Relaxed structures from a DFT study of these cases:
- a Se vacancy with added F near the interface of amorphous HfO2 on monolayer WSe2
- a Se vacancy near the interface of amorphous HfO2 on monolayer WSe2

They can include metastable forms and reference structures, such as a clean host or a free molecule. Learned potentials proposed many of the starting structures, and made any amorphous part.

A periodic cell (FH8Hf50O104Se31W16, charge -1), relaxed in HSE06+D3(BJ):
210
Lattice="13.1978 0 0 0 11.4296 0 0 0 20.1295" pbc="T T T"
Se 5.331 0.659 1.385
Se 8.667 0.615 1.484
Se 3.695 3.463 1.543
Se 6.966 3.49 1.476
Se 10.343 3.487 1.523
Se 5.303 6.357 1.531
Se 8.658 6.379 1.519
Se 7.035 9.261 1.509
Se 2.045 0.603 1.566
Se 11.979 0.634 1.566
Se 0.408 3.491 1.557
Se 11.978 6.345 1.565
Se 2.048 6.361 1.591
Se 0.409 9.204 1.585
Se 10.335 9.215 1.552
Se 3.65 9.273 1.562
W 5.352 2.438 3.103
W 8.638 2.531 3.119
W 6.99 5.4 3.136
W 5.347 8.315 3.134
W 3.808 11.192 3.145
W 6.915 11.199 3.085
W 2.067 2.514 3.201
W 11.956 2.536 3.212
W 0.403 5.388 3.224
W 3.7 5.372 3.201
W 10.301 5.394 3.175
W 11.956 8.247 3.222
W 2.062 8.277 3.239
W 8.656 8.286 3.175
W 0.411 11.102 3.244
W 10.303 11.119 3.191
Se 6.975 3.437 4.749
Se 8.569 0.651 4.777
Se 3.76 3.393 4.819
Se 10.256 3.484 4.818
Se 5.361 6.389 4.772
Se 8.624 6.351 4.8
Se 3.777 9.308 4.831
Se 6.96 9.323 4.776
Se 2.153 0.627 4.854
Se 11.937 0.641 4.875
Se 0.415 3.478 4.864
Se 2.062 6.338 4.86
Se 11.931 6.331 4.869
Se 0.405 9.199 4.897
Se 10.286 9.22 4.857
F 6.011 0.793 6.238
H 2.848 5.785 7.106
H 5.816 6.648 7.051
O 5.428 3.463 7.273
H 8.478 7.066 7.323
H 0.365 0.364 7.54
O 3.524 6.125 7.7
O 0.137 10.866 7.703
O 0.93 2.106 7.785
O 10.972 2.522 7.838
O 6.133 6.317 7.899
Hf 5.954 1.663 7.969
O 8.392 7.75 7.996
O 2.803 9.401 8.205
O 3.991 0.97 8.319
O 7.983 1.354 8.496
O 13.072 5.067 8.483
Hf 12.679 3.192 8.63
O 1.031 7.689 8.565
Hf 5 4.688 8.737
O 11.924 8.648 8.924
O 10.663 6.407 9.038
O 5.998 11.176 9.037
Hf 2.386 1.914 9.096
Hf 2.989 7.534 9.111
Hf 0.647 9.666 9.114
O 3.145 3.818 9.154
Hf 9.9 2.025 9.348
Hf 9.994 8.27 9.327
O 4.986 8.536 9.332
Hf 4.05 10.509 9.299
Hf 6.81 7.505 9.479
O 8.765 3.748 9.62
Hf 12.723 6.708 9.569
O 5.81 2.976 9.714
O 9.862 11.222 9.736
O 2.077 11.414 9.826
O 8.101 9.212 9.864
Hf 7.792 11.248 9.897
O 0.821 2.942 10.245
O 6.48 5.544 10.206
O 4.048 6.058 10.229
O 11.726 1.356 10.297
O 11.298 3.665 10.339
Hf 9.905 5.192 10.598
O 1.607 6.246 10.625
O 2.237 9.053 10.636
O 8.791 7.053 10.735
O 13.031 10.589 10.931
Hf 7.262 3.313 11.012
Hf 2.353 4.373 11.012
O 8.362 1.45 11.124
O 3.158 2.136 11.135
O 13.105 8.035 11.209
O 10.478 8.994 11.236
O 11.549 6.091 11.399
O 4.271 10.768 11.369
Hf 11.141 11.122 11.352
O 6.367 7.87 11.583
O 7.065 10.5 11.718
Hf 12.618 2.652 11.815
Hf 1.664 10.995 11.844
Hf 5.218 6.083 11.891
O 8.834 4.367 12.116
Hf 1.706 7.742 12.132
Hf 8.437 8.76 12.077
O 6.265 1.907 12.313
Hf 4.364 1.285 12.417
O 0.861 4.227 12.402
O 3.75 4.7 12.396
O 6.309 4.446 12.53
O 3.802 7.818 12.485
Hf 5.267 9.378 12.615
O 0.735 1.245 12.67
Hf 11.687 7.66 12.666
O 11.248 1.24 12.763
O 9.365 10.672 12.901
Hf 7.623 0.534 13.132
O 1.343 9.492 13.182
O 11.753 3.707 13.347
O 2.922 0.178 13.352
O 9.732 8.072 13.53
O 0.434 7.054 13.585
O 5.583 11.3 13.632
O 7.137 8.936 13.71
O 11.913 9.51 13.704
O 8.551 2.261 13.802
Hf 7.848 4.24 13.914
O 3.677 2.478 13.985
Hf 13.195 5.035 14.128
O 7.983 6.234 14.111
O 5.24 6.321 14.065
O 11.421 6.201 14.157
Hf 10.516 2.394 14.266
Hf 4.303 4.356 14.413
Hf 1.861 1.548 14.459
O 2.721 5.587 14.624
O 4.8 9.005 14.64
Hf 10.238 10.023 14.786
O 0.658 3.123 14.85
O 6.252 3.878 15.081
Hf 6.636 7.545 15.092
Hf 0.341 9.413 15.082
O 7.68 11.368 15.121
O 9.593 4.261 15.153
Hf 9.742 6.497 15.175
O 10.209 0.647 15.316
Hf 3.508 7.289 15.259
O 1.218 11.252 15.45
Hf 5.626 10.742 15.567
O 2.061 8.59 15.779
O 10.174 8.349 15.958
O 11.923 10.316 16.046
O 11.486 2.594 16.117
O 13.132 5.185 16.154
O 7.951 6.863 16.447
O 5.196 7.104 16.415
O 2.274 2.086 16.476
O 4.235 3.966 16.523
O 6.679 9.352 16.588
O 6.073 1.14 16.657
O 12.911 8.015 16.826
O 4.012 11.09 16.811
Hf 8.302 0.777 16.943
O 8.13 2.853 16.89
Hf 0.228 3.223 16.907
Hf 6.197 3.396 17.07
O 10.183 5.832 17.11
O 2.961 6.603 17.089
Hf 11.391 0.577 17.151
O 9.604 10.606 17.184
Hf 10.086 3.723 17.277
Hf 1.95 0.162 17.405
O 0.077 1.194 17.601
Hf 1.688 8.015 17.834
Hf 10.784 8.918 17.814
Hf 12.379 6.136 17.9
O 9.962 1.684 18.006
O 6.452 5.142 18.04
Hf 3.213 3.123 18.075
O 11.896 4.11 18.17
Hf 4.739 6.485 18.235
Hf 8.167 6.428 18.324
O 1.389 9.962 18.301
Hf 5.089 0.508 18.431
O 1.421 3.775 18.362
O 7.307 0.045 18.544
Hf 7.081 9.426 18.543
O 8.867 8.367 18.614
O 5.223 2.587 18.651
O 11.743 10.548 18.716
O 3.118 1.141 18.779
O 8.991 4.569 18.939
O 0.803 6.624 18.877
O 11.28 7.417 18.931
O 6.466 7.492 18.91
O 3.609 8.088 18.938
H 12.687 10.419 18.903
O 3.621 4.977 19.13
H 4.121 8.918 19.133
O 5.257 10.071 19.12
H 2.702 5.29 19.214
H 8.461 3.989 19.494

A periodic cell (FH8Hf50O104Se31W16, net moment 1 μB), relaxed in HSE06+D3(BJ):
210
Lattice="13.1978 0 0 0 11.4296 0 0 0 20.1295" pbc="T T T"
Se 8.686 0.643 1.52
Se 5.354 0.686 1.509
Se 6.985 3.522 1.513
Se 8.68 6.406 1.546
Se 7.054 9.284 1.545
Se 2.061 0.633 1.59
Se 11.995 0.663 1.586
Se 0.434 3.514 1.585
Se 3.718 3.5 1.573
Se 10.351 3.51 1.552
Se 2.065 6.39 1.605
Se 5.324 6.392 1.57
Se 11.994 6.376 1.579
Se 0.429 9.236 1.606
Se 10.347 9.244 1.576
Se 3.672 9.293 1.586
W 2.094 2.54 3.236
W 5.369 2.531 3.171
W 8.652 2.559 3.163
W 11.973 2.563 3.235
W 0.419 5.422 3.24
W 3.704 5.406 3.233
W 7.019 5.433 3.173
W 10.325 5.424 3.198
W 8.676 8.308 3.21
W 11.973 8.276 3.242
W 5.366 8.351 3.178
W 3.769 11.186 3.204
W 6.989 11.197 3.156
W 10.331 11.152 3.224
W 2.081 8.296 3.264
W 0.424 11.137 3.271
Se 8.628 0.681 4.828
Se 7.011 3.5 4.799
Se 10.284 3.518 4.849
Se 5.375 6.416 4.801
Se 8.658 6.375 4.831
Se 6.998 9.321 4.828
Se 2.137 0.656 4.896
Se 11.959 0.675 4.904
Se 0.43 3.513 4.886
Se 3.759 3.455 4.866
Se 2.065 6.368 4.886
Se 11.953 6.361 4.891
Se 0.419 9.225 4.915
Se 10.315 9.246 4.883
Se 3.771 9.307 4.875
F 5.955 0.865 6.127
H 5.774 6.655 7.062
O 5.423 3.464 7.25
H 2.745 5.649 7.281
H 8.477 7.016 7.342
H 0.362 0.354 7.553
O 3.498 6.092 7.682
O 0.134 10.851 7.683
O 0.923 2.096 7.771
O 10.968 2.51 7.819
Hf 5.944 1.656 7.936
O 6.105 6.31 7.898
O 8.382 7.723 7.986
O 2.803 9.391 8.183
O 3.983 0.966 8.29
O 7.972 1.338 8.45
O 13.073 5.056 8.46
Hf 12.669 3.182 8.624
O 1.029 7.677 8.552
Hf 4.993 4.675 8.736
O 11.919 8.634 8.906
O 10.656 6.396 9.02
O 5.994 11.16 8.978
Hf 2.38 1.905 9.086
O 3.134 3.815 9.142
Hf 2.991 7.528 9.103
Hf 0.638 9.65 9.106
Hf 9.886 2.014 9.328
Hf 9.986 8.258 9.316
O 4.982 8.531 9.315
Hf 4.047 10.5 9.279
Hf 6.803 7.49 9.477
O 8.758 3.738 9.598
Hf 12.716 6.695 9.554
O 5.807 2.943 9.679
O 9.848 11.21 9.715
O 8.09 9.2 9.843
O 2.073 11.406 9.812
Hf 7.78 11.237 9.869
O 0.812 2.927 10.236
O 6.482 5.51 10.198
O 4.062 6.063 10.214
O 11.708 1.349 10.285
O 11.295 3.661 10.323
Hf 9.897 5.181 10.582
O 1.612 6.234 10.612
O 2.235 9.042 10.617
O 8.783 7.044 10.721
O 13.022 10.583 10.915
Hf 7.25 3.313 10.992
Hf 2.338 4.356 11.011
O 8.351 1.445 11.088
O 3.153 2.134 11.12
O 13.103 8.026 11.19
O 10.471 8.985 11.221
O 4.274 10.764 11.347
Hf 11.128 11.115 11.337
O 11.541 6.086 11.382
O 6.362 7.858 11.569
O 7.062 10.493 11.695
Hf 12.605 2.641 11.806
Hf 1.653 10.992 11.831
Hf 5.212 6.073 11.886
O 8.82 4.358 12.096
Hf 1.703 7.732 12.117
Hf 8.433 8.755 12.064
O 6.262 1.9 12.292
Hf 4.361 1.278 12.401
O 0.849 4.215 12.394
O 3.737 4.7 12.388
O 6.294 4.432 12.527
O 3.797 7.812 12.472
Hf 5.259 9.371 12.598
O 0.729 1.239 12.661
Hf 11.684 7.651 12.651
O 11.242 1.228 12.755
O 9.361 10.665 12.886
Hf 7.619 0.527 13.112
O 1.338 9.486 13.168
O 2.917 0.173 13.334
O 11.746 3.697 13.34
O 9.727 8.066 13.517
O 0.432 7.039 13.567
O 5.579 11.294 13.612
O 7.129 8.931 13.694
O 11.91 9.501 13.69
O 8.549 2.252 13.784
Hf 7.845 4.23 13.9
O 3.676 2.471 13.972
Hf 13.187 5.027 14.123
O 7.978 6.225 14.099
O 11.416 6.194 14.145
O 5.233 6.316 14.056
Hf 10.511 2.384 14.26
Hf 1.86 1.544 14.448
Hf 4.304 4.348 14.405
O 2.723 5.577 14.628
O 4.794 9 14.628
O 0.657 3.118 14.848
Hf 10.238 10.015 14.772
O 6.254 3.873 15.078
O 9.588 4.252 15.144
Hf 6.628 7.537 15.073
Hf 0.341 9.417 15.064
O 7.674 11.36 15.104
Hf 9.737 6.491 15.162
O 10.194 0.64 15.318
Hf 3.5 7.283 15.257
O 1.224 11.246 15.442
Hf 5.623 10.738 15.547
O 2.041 8.574 15.778
O 10.173 8.344 15.946
O 11.923 10.316 16.03
O 11.484 2.587 16.113
O 13.123 5.182 16.152
O 7.946 6.869 16.433
O 5.193 7.102 16.407
O 2.278 2.077 16.469
O 4.238 3.96 16.518
O 6.072 1.135 16.643
O 6.668 9.353 16.581
O 12.889 8.015 16.847
O 4.016 11.078 16.809
Hf 8.306 0.768 16.926
O 8.131 2.846 16.891
Hf 0.225 3.219 16.903
Hf 11.39 0.57 17.148
Hf 6.199 3.389 17.064
O 10.171 5.828 17.105
O 2.96 6.604 17.096
O 9.607 10.595 17.189
Hf 10.084 3.714 17.27
Hf 1.946 0.158 17.4
O 0.078 1.188 17.597
Hf 1.68 8.011 17.837
Hf 10.796 8.906 17.801
Hf 12.373 6.131 17.904
O 9.963 1.677 18.004
O 6.454 5.138 18.036
Hf 3.215 3.114 18.063
O 11.892 4.104 18.17
Hf 4.742 6.483 18.226
Hf 8.171 6.426 18.302
O 1.389 9.959 18.308
Hf 5.09 0.499 18.41
O 1.424 3.768 18.359
O 7.309 0.042 18.532
Hf 7.083 9.422 18.524
O 8.864 8.363 18.614
O 5.226 2.574 18.652
O 11.755 10.535 18.71
O 3.119 1.133 18.779
O 8.992 4.57 18.944
O 0.797 6.621 18.887
O 11.265 7.403 18.939
O 6.465 7.49 18.913
H 12.705 10.403 18.872
O 3.608 8.082 18.955
O 3.627 4.97 19.136
H 4.12 8.911 19.145
H 2.706 5.28 19.198
O 5.272 10.084 19.159
H 8.438 3.983 19.466

A periodic cell (FH8Hf50O104Se31W16, charge -2, net moment 1 μB), relaxed in HSE06+D3(BJ):
210
Lattice="13.1978 0 0 0 11.4296 0 0 0 20.1295" pbc="T T T"
Se 5.332 0.661 1.374
Se 8.708 0.662 1.434
Se 0.383 3.527 1.55
Se 3.667 3.485 1.544
Se 6.937 3.493 1.484
Se 10.329 3.513 1.514
Se 5.277 6.372 1.534
Se 8.638 6.385 1.499
Se 7.013 9.241 1.478
Se 10.326 9.234 1.538
Se 2.01 0.64 1.553
Se 11.979 0.664 1.562
Se 2.034 6.384 1.595
Se 11.963 6.371 1.557
Se 0.398 9.23 1.581
Se 3.631 9.307 1.579
W 6.989 11.204 3.018
W 5.269 2.425 3.111
W 8.635 2.547 3.106
W 6.971 5.418 3.125
W 5.327 8.333 3.132
W 8.643 8.296 3.147
W 3.756 11.283 3.14
W 2.026 2.547 3.197
W 11.939 2.568 3.206
W 0.383 5.415 3.223
W 3.68 5.386 3.204
W 10.284 5.418 3.164
W 2.043 8.3 3.237
W 11.942 8.272 3.212
W 0.401 11.13 3.242
W 10.294 11.146 3.169
Se 6.94 3.439 4.722
Se 6.962 9.354 4.742
Se 8.57 0.668 4.761
Se 3.718 3.406 4.834
Se 10.235 3.511 4.808
Se 5.349 6.409 4.768
Se 8.605 6.373 4.787
Se 10.264 9.243 4.833
Se 3.756 9.362 4.813
Se 2.123 0.674 4.869
Se 11.918 0.665 4.863
Se 0.385 3.509 4.866
Se 2.046 6.363 4.862
Se 11.908 6.36 4.86
Se 0.387 9.223 4.891
F 6.036 0.757 6.268
H 2.945 5.846 7.012
H 5.873 6.632 7.038
O 5.447 3.453 7.286
H 8.495 7.099 7.312
H 0.389 0.344 7.524
O 3.549 6.119 7.712
O 0.156 10.852 7.71
O 0.95 2.081 7.784
O 10.963 2.545 7.822
O 6.167 6.316 7.901
Hf 5.97 1.655 7.971
O 8.418 7.757 8.012
O 2.82 9.386 8.216
O 4.013 0.955 8.328
O 7.995 1.36 8.513
O 13.08 5.036 8.512
Hf 12.691 3.152 8.618
O 1.047 7.672 8.564
Hf 5.025 4.687 8.734
O 11.944 8.638 8.934
Hf 2.406 1.901 9.096
O 10.684 6.394 9.06
Hf 3.002 7.518 9.112
Hf 0.671 9.652 9.111
O 6.016 11.171 9.062
O 3.176 3.8 9.15
Hf 9.915 2.037 9.336
Hf 10.02 8.255 9.342
O 5.007 8.525 9.349
Hf 4.067 10.498 9.309
Hf 6.832 7.509 9.484
O 8.777 3.754 9.636
Hf 12.747 6.688 9.577
O 5.83 2.982 9.73
O 9.879 11.244 9.723
O 2.1 11.401 9.833
O 8.133 9.215 9.888
Hf 7.807 11.252 9.912
O 11.807 1.352 10.196
O 0.855 2.945 10.233
O 6.495 5.564 10.21
O 4.052 6.036 10.238
O 11.299 3.643 10.347
Hf 9.924 5.184 10.625
O 1.62 6.234 10.622
O 2.257 9.036 10.641
O 8.825 7.051 10.759
O 13.056 10.571 10.925
Hf 7.281 3.301 11.025
Hf 2.388 4.368 10.999
O 8.367 1.446 11.14
O 3.181 2.124 11.137
O 13.126 8.02 11.216
O 10.508 9.006 11.249
Hf 11.178 11.145 11.297
O 11.578 6.071 11.417
O 4.28 10.758 11.382
O 6.396 7.87 11.601
O 7.072 10.501 11.731
Hf 12.652 2.655 11.782
Hf 5.24 6.082 11.896
Hf 1.687 10.967 11.854
O 8.861 4.35 12.143
Hf 1.73 7.728 12.14
Hf 8.466 8.774 12.093
O 6.278 1.911 12.347
Hf 4.375 1.282 12.434
O 0.895 4.208 12.394
O 3.783 4.68 12.393
O 6.344 4.455 12.526
O 3.828 7.807 12.497
O 11.229 1.289 12.639
Hf 5.296 9.38 12.623
O 0.737 1.219 12.658
Hf 11.715 7.65 12.677
O 9.367 10.656 12.92
Hf 7.636 0.527 13.161
O 1.374 9.464 13.183
O 11.773 3.709 13.319
O 2.932 0.168 13.362
O 0.449 7.036 13.581
O 9.759 8.07 13.551
O 5.59 11.293 13.646
O 7.179 8.944 13.733
O 8.582 2.249 13.828
O 11.963 9.467 13.759
Hf 7.853 4.223 13.934
O 3.67 2.47 13.995
Hf 0.015 5.02 14.112
O 7.992 6.22 14.138
O 5.26 6.309 14.073
Hf 10.554 2.387 14.227
O 11.433 6.191 14.169
Hf 4.287 4.351 14.415
Hf 1.847 1.524 14.462
O 2.715 5.597 14.589
O 4.845 9 14.639
O 0.636 3.087 14.832
Hf 10.277 9.965 14.794
O 10.489 0.569 15.132
O 6.235 3.851 15.076
Hf 6.648 7.549 15.102
Hf 0.372 9.34 15.136
O 7.657 0.023 15.158
O 9.599 4.256 15.166
Hf 9.753 6.478 15.194
Hf 3.536 7.295 15.238
O 1.183 11.247 15.449
Hf 5.608 10.755 15.594
O 2.193 8.667 15.769
O 10.188 8.304 16.011
O 11.46 2.599 16.109
O 13.139 5.137 16.125
O 11.942 10.168 16.186
O 5.204 7.118 16.421
O 2.251 2.081 16.474
O 4.207 3.978 16.526
O 7.947 6.878 16.472
O 6.656 9.386 16.63
O 6.035 1.145 16.718
O 13.131 7.854 16.652
O 3.988 11.104 16.815
O 8.09 2.862 16.91
Hf 0.203 3.203 16.9
Hf 8.22 0.784 17.031
O 2.967 6.568 17.049
O 9.549 10.646 17.001
Hf 11.386 0.566 17.062
Hf 6.157 3.384 17.073
O 10.161 5.825 17.135
Hf 10.07 3.722 17.276
Hf 1.917 0.139 17.399
O 0.046 1.172 17.588
Hf 12.405 6.16 17.826
Hf 1.717 7.983 17.81
O 9.934 1.651 17.942
Hf 10.612 8.988 17.875
O 6.436 5.131 18.032
Hf 3.171 3.12 18.078
O 11.884 4.124 18.139
Hf 4.711 6.447 18.222
Hf 8.122 6.407 18.344
O 1.378 9.925 18.259
O 1.379 3.756 18.365
Hf 5.028 0.52 18.482
O 7.269 0.026 18.614
Hf 6.969 9.406 18.615
O 5.172 2.601 18.662
O 8.802 8.392 18.656
O 3.069 1.139 18.783
O 11.363 7.513 18.832
O 11.518 10.649 18.767
O 8.965 4.559 18.942
O 0.802 6.602 18.851
O 6.423 7.459 18.919
O 3.6 8.034 18.945
O 3.573 4.968 19.126
O 5.162 10.064 19.127
H 12.411 10.537 19.114
H 2.662 5.291 19.241
H 4.082 8.871 19.17
H 8.459 3.991 19.534

A periodic cell (FH8Hf50O104Se31W16, charge -3), relaxed in HSE06+D3(BJ):
210
Lattice="13.1978 0 0 0 11.4296 0 0 0 20.1295" pbc="T T T"
Se 5.337 0.641 1.335
Se 8.767 0.659 1.383
Se 1.999 0.649 1.538
Se 0.391 3.537 1.534
Se 3.671 3.482 1.537
Se 6.938 3.458 1.488
Se 10.353 3.521 1.485
Se 5.29 6.363 1.523
Se 8.648 6.376 1.472
Se 11.982 6.373 1.548
Se 10.353 9.228 1.522
Se 7.037 9.253 1.461
Se 12 0.664 1.557
Se 2.051 6.385 1.591
Se 0.417 9.234 1.575
Se 3.644 9.321 1.582
W 7.046 11.255 2.954
W 5.2 2.357 3.12
W 8.693 2.511 3.072
W 6.989 5.407 3.103
W 10.294 5.42 3.145
W 5.354 8.332 3.112
W 8.664 8.287 3.118
W 10.307 11.144 3.149
W 3.739 11.34 3.13
W 2.015 2.555 3.188
W 11.95 2.58 3.189
W 0.397 5.415 3.216
W 3.692 5.382 3.195
W 2.057 8.301 3.228
W 11.962 8.273 3.202
W 0.414 11.132 3.236
Se 6.947 3.392 4.673
Se 5.376 6.405 4.75
Se 6.988 9.394 4.688
Se 8.582 0.665 4.751
Se 11.924 0.67 4.846
Se 3.705 3.404 4.842
Se 10.244 3.512 4.788
Se 8.613 6.371 4.769
Se 11.916 6.359 4.846
Se 10.274 9.238 4.812
Se 3.779 9.381 4.785
Se 2.12 0.691 4.878
Se 0.383 3.514 4.861
Se 2.064 6.364 4.856
Se 0.405 9.223 4.883
F 6.032 0.714 6.3
H 3.005 5.903 6.953
H 5.909 6.612 7.018
O 5.452 3.451 7.296
H 8.493 7.131 7.293
H 0.386 0.338 7.504
O 3.546 6.118 7.724
O 0.151 10.854 7.723
O 0.952 2.079 7.79
O 10.959 2.552 7.827
O 6.174 6.316 7.899
Hf 5.974 1.654 7.968
O 8.42 7.765 8.016
O 2.817 9.385 8.226
O 4.016 0.955 8.34
O 7.995 1.363 8.527
O 13.079 5.035 8.529
Hf 12.692 3.149 8.615
O 1.044 7.672 8.572
Hf 5.027 4.689 8.732
O 11.942 8.64 8.943
Hf 2.407 1.9 9.098
O 10.684 6.394 9.07
Hf 2.999 7.515 9.112
Hf 0.673 9.653 9.115
O 6.015 11.172 9.08
O 3.18 3.797 9.158
Hf 9.916 2.04 9.338
Hf 10.019 8.254 9.347
Hf 4.066 10.499 9.315
O 5.006 8.525 9.354
Hf 6.83 7.512 9.481
O 8.776 3.755 9.646
Hf 12.747 6.688 9.585
O 5.83 2.988 9.742
O 9.879 11.249 9.727
O 2.101 11.4 9.838
O 8.135 9.217 9.898
Hf 7.806 11.255 9.922
O 11.818 1.351 10.184
O 0.859 2.949 10.234
O 6.489 5.576 10.21
O 4.044 6.032 10.245
O 11.296 3.639 10.353
Hf 9.924 5.184 10.635
O 1.615 6.234 10.629
O 2.255 9.036 10.649
O 8.827 7.051 10.767
O 13.057 10.57 10.93
Hf 7.282 3.296 11.032
Hf 2.392 4.371 10.999
O 3.18 2.118 11.144
O 8.361 1.443 11.152
O 13.123 8.019 11.225
O 10.508 9.01 11.256
Hf 11.182 11.149 11.292
O 11.578 6.068 11.427
O 4.276 10.755 11.391
O 6.395 7.872 11.606
O 7.068 10.501 11.741
Hf 12.655 2.658 11.778
Hf 5.241 6.083 11.899
Hf 1.689 10.963 11.86
Hf 1.73 7.728 12.146
Hf 8.465 8.774 12.099
O 8.867 4.347 12.154
Hf 4.372 1.28 12.443
O 6.274 1.913 12.362
O 0.898 4.206 12.396
O 3.789 4.673 12.394
O 6.353 4.461 12.523
O 3.828 7.806 12.504
O 11.219 1.301 12.618
Hf 5.298 9.379 12.633
O 0.732 1.215 12.659
Hf 11.713 7.65 12.686
O 9.361 10.653 12.93
Hf 7.631 0.526 13.172
O 1.372 9.462 13.187
O 11.773 3.711 13.315
O 2.929 0.166 13.369
O 0.447 7.032 13.582
O 9.758 8.068 13.557
O 7.18 8.941 13.74
O 5.584 11.289 13.657
O 8.585 2.246 13.836
O 11.966 9.457 13.777
Hf 7.852 4.223 13.942
O 3.663 2.469 14
Hf 0.015 5.018 14.113
O 7.99 6.218 14.148
O 5.261 6.306 14.078
Hf 10.558 2.387 14.222
O 11.431 6.189 14.176
Hf 4.279 4.35 14.42
Hf 1.84 1.521 14.468
O 2.708 5.598 14.581
O 4.846 8.997 14.646
O 0.627 3.082 14.828
Hf 10.272 9.961 14.805
O 10.551 0.558 15.096
O 6.228 3.845 15.073
Hf 6.649 7.552 15.119
O 7.649 0.036 15.164
O 9.597 4.257 15.17
Hf 9.751 6.477 15.206
Hf 3.538 7.293 15.238
Hf 0.37 9.331 15.152
O 1.173 11.248 15.451
Hf 5.601 10.752 15.612
O 2.202 8.667 15.763
O 10.183 8.299 16.022
O 11.453 2.601 16.106
O 13.138 5.129 16.122
O 11.943 10.148 16.218
O 5.202 7.115 16.426
O 2.241 2.083 16.474
O 4.198 3.974 16.524
O 7.945 6.868 16.484
O 13.15 7.83 16.631
O 6.655 9.384 16.638
O 6.028 1.138 16.735
O 3.976 11.108 16.814
O 8.079 2.859 16.901
Hf 0.197 3.197 16.901
O 9.543 10.652 16.946
Hf 11.384 0.567 17.049
Hf 8.205 0.782 17.046
O 2.967 6.558 17.042
Hf 6.148 3.382 17.075
O 10.164 5.822 17.141
Hf 10.061 3.719 17.279
Hf 1.915 0.134 17.402
O 0.037 1.169 17.589
Hf 12.403 6.156 17.82
Hf 1.718 7.971 17.808
O 9.924 1.648 17.924
Hf 10.591 8.999 17.889
O 6.428 5.128 18.028
Hf 3.162 3.121 18.085
O 11.879 4.119 18.134
Hf 4.705 6.44 18.23
O 1.387 9.911 18.238
O 1.368 3.756 18.362
Hf 8.112 6.401 18.364
Hf 5.018 0.524 18.509
O 7.268 0.017 18.626
Hf 6.952 9.401 18.647
O 5.16 2.608 18.658
O 8.792 8.391 18.651
O 3.059 1.141 18.782
O 0.799 6.59 18.843
O 11.381 7.532 18.812
O 11.427 10.688 18.776
O 8.95 4.546 18.934
O 6.415 7.451 18.919
O 3.59 8.022 18.942
O 3.564 4.966 19.121
O 5.14 10.054 19.104
H 4.06 8.86 19.185
H 2.658 5.291 19.267
H 12.238 10.646 19.291
H 8.465 3.995 19.563
